Relaxed surfaces of Ca5SrO6 (C2/m)

Miller indices refer to the conventional cell with roughly a = 6.0 Å, b = 10.3 Å, c = 6.0 Å, beta = 109.5°. A slab's termination, or an adsorbate's site, needn't be the most stable one. Unless it was free, the lattice is the bulk crystal's, which may come from another functional.

A (131) slab (15 Ca, 18 O and 3 Sr atoms), relaxed in r2SCAN:
36
Lattice="7.6837 0 0 3.0674 9.2227 0 0 0 20.3882" pbc="T T F"
Sr 9.982 6.918 7.645
O 6.118 3.067 7.745
O 7.696 0.067 7.844
Ca 5.357 0.781 7.828
Ca 0.776 2.294 7.814
Ca 3.826 3.812 7.826
O 9.186 4.541 7.823
Ca 6.88 5.376 7.815
O 4.662 6.114 7.843
O 7.61 7.716 7.823
O 3.085 1.536 7.863
Ca 5.395 8.474 7.86
O 5.353 0.706 10.197
Ca 3.052 1.525 10.215
O 0.821 2.28 10.206
Sr 6.14 3.072 10.194
O 3.776 3.865 10.182
Ca 1.545 4.619 10.174
O 6.928 5.438 10.191
Ca 4.595 6.164 10.193
O 2.306 6.916 10.194
Ca 7.674 7.684 10.194
O 5.358 8.451 10.194
Ca 3.069 9.204 10.195
O 7.618 0.03 12.546
O 9.196 4.608 12.526
O 4.585 6.077 12.544
Ca 9.953 6.893 12.529
Ca 5.4 0.768 12.573
O 3.095 1.604 12.565
Ca 8.454 2.333 12.562
O 6.163 3.078 12.643
Ca 3.821 3.85 12.575
Ca 6.924 5.364 12.56
O 7.738 7.651 12.565
Sr 5.366 8.449 12.744

A (131) slab with F added as an adsorbate (15 Ca, 1 F, 18 O and 3 Sr atoms, net moment 1 μB), relaxed in r2SCAN with the first 24 atoms held:
37
Lattice="7.6837 0 0 3.0674 9.2227 0 0 0 20.3882" pbc="T T F"
Sr 9.982 6.918 6.395
O 6.118 3.067 6.495
O 7.696 0.067 6.594
Ca 5.357 0.781 6.578
O 3.085 1.536 6.613
Ca 0.776 2.294 6.564
Ca 3.826 3.812 6.576
O 9.186 4.541 6.573
Ca 6.88 5.376 6.565
O 4.662 6.114 6.593
O 7.61 7.716 6.573
Ca 5.395 8.474 6.61
O 5.353 0.706 8.947
Sr 6.14 3.072 8.944
O 3.776 3.865 8.932
Ca 1.545 4.619 8.924
O 6.928 5.438 8.941
Ca 4.595 6.164 8.943
O 2.306 6.916 8.944
Ca 7.674 7.684 8.944
O 5.358 8.451 8.944
Ca 3.069 9.204 8.945
Ca 3.052 1.525 8.965
O 0.821 2.28 8.956
O 7.588 0.182 11.186
O 4.685 5.975 11.188
Ca 5.351 0.752 11.338
O 3.087 1.602 11.326
Ca 8.46 2.348 11.325
Ca 3.826 3.844 11.343
O 9.209 4.601 11.278
Ca 6.947 5.382 11.313
O 7.726 7.659 11.338
O 6.153 3.08 11.384
Ca 2.302 6.907 11.489
Sr 5.263 8.395 11.706
F 3.537 7.579 13.19

A (131) slab with F added as an adsorbate (15 Ca, 1 F, 18 O and 3 Sr atoms, net moment 1 μB), relaxed in r2SCAN with the first 24 atoms held:
37
Lattice="7.6837 0 0 3.0674 9.2227 0 0 0 20.3882" pbc="T T F"
Sr 9.982 6.918 6.395
O 6.118 3.067 6.495
O 7.696 0.067 6.594
Ca 5.357 0.781 6.578
O 3.085 1.536 6.613
Ca 0.776 2.294 6.564
Ca 3.826 3.812 6.576
O 9.186 4.541 6.573
Ca 6.88 5.376 6.565
O 4.662 6.114 6.593
O 7.61 7.716 6.573
Ca 5.395 8.474 6.61
O 5.353 0.706 8.947
Sr 6.14 3.072 8.944
O 3.776 3.865 8.932
Ca 1.545 4.619 8.924
O 6.928 5.438 8.941
Ca 4.595 6.164 8.943
O 2.306 6.916 8.944
Ca 7.674 7.684 8.944
O 5.358 8.451 8.944
Ca 3.069 9.204 8.945
Ca 3.052 1.525 8.965
O 0.821 2.28 8.956
O 3.224 1.495 11.205
O 9.157 4.674 11.209
O 7.657 0.02 11.303
Ca 5.511 0.733 11.349
Ca 6.923 5.358 11.3
O 4.574 6.067 11.313
Ca 9.937 6.87 11.271
O 7.735 7.674 11.316
Ca 8.446 2.406 11.447
O 6.171 3.067 11.415
Ca 3.786 3.867 11.475
Sr 5.342 8.38 11.552
F 2.476 2.573 12.972

A (131) slab with F added as an adsorbate (15 Ca, 1 F, 18 O and 3 Sr atoms, net moment 1 μB), relaxed in r2SCAN with the first 24 atoms held:
37
Lattice="7.6837 0 0 3.0674 9.2227 0 0 0 20.3882" pbc="T T F"
Sr 9.982 6.918 6.395
O 6.118 3.067 6.495
O 7.696 0.067 6.594
Ca 5.357 0.781 6.578
O 3.085 1.536 6.613
Ca 0.776 2.294 6.564
Ca 3.826 3.812 6.576
O 9.186 4.541 6.573
Ca 6.88 5.376 6.565
O 4.662 6.114 6.593
O 7.61 7.716 6.573
Ca 5.395 8.474 6.61
O 5.353 0.706 8.947
Sr 6.14 3.072 8.944
O 3.776 3.865 8.932
Ca 1.545 4.619 8.924
O 6.928 5.438 8.941
Ca 4.595 6.164 8.943
O 2.306 6.916 8.944
Ca 7.674 7.684 8.944
O 5.358 8.451 8.944
Ca 3.069 9.204 8.945
Ca 3.052 1.525 8.965
O 0.821 2.28 8.956
O 3.16 1.53 11.238
O 9.11 4.742 11.181
O 7.629 0.035 11.31
Ca 5.39 0.785 11.312
Ca 6.801 5.392 11.338
O 4.56 6.08 11.306
Ca 9.985 6.997 11.305
O 7.742 7.637 11.312
Ca 0.788 2.312 11.448
O 6.161 3.097 11.415
Ca 3.813 3.782 11.48
Sr 5.391 8.472 11.502
F 2.029 3.554 12.947
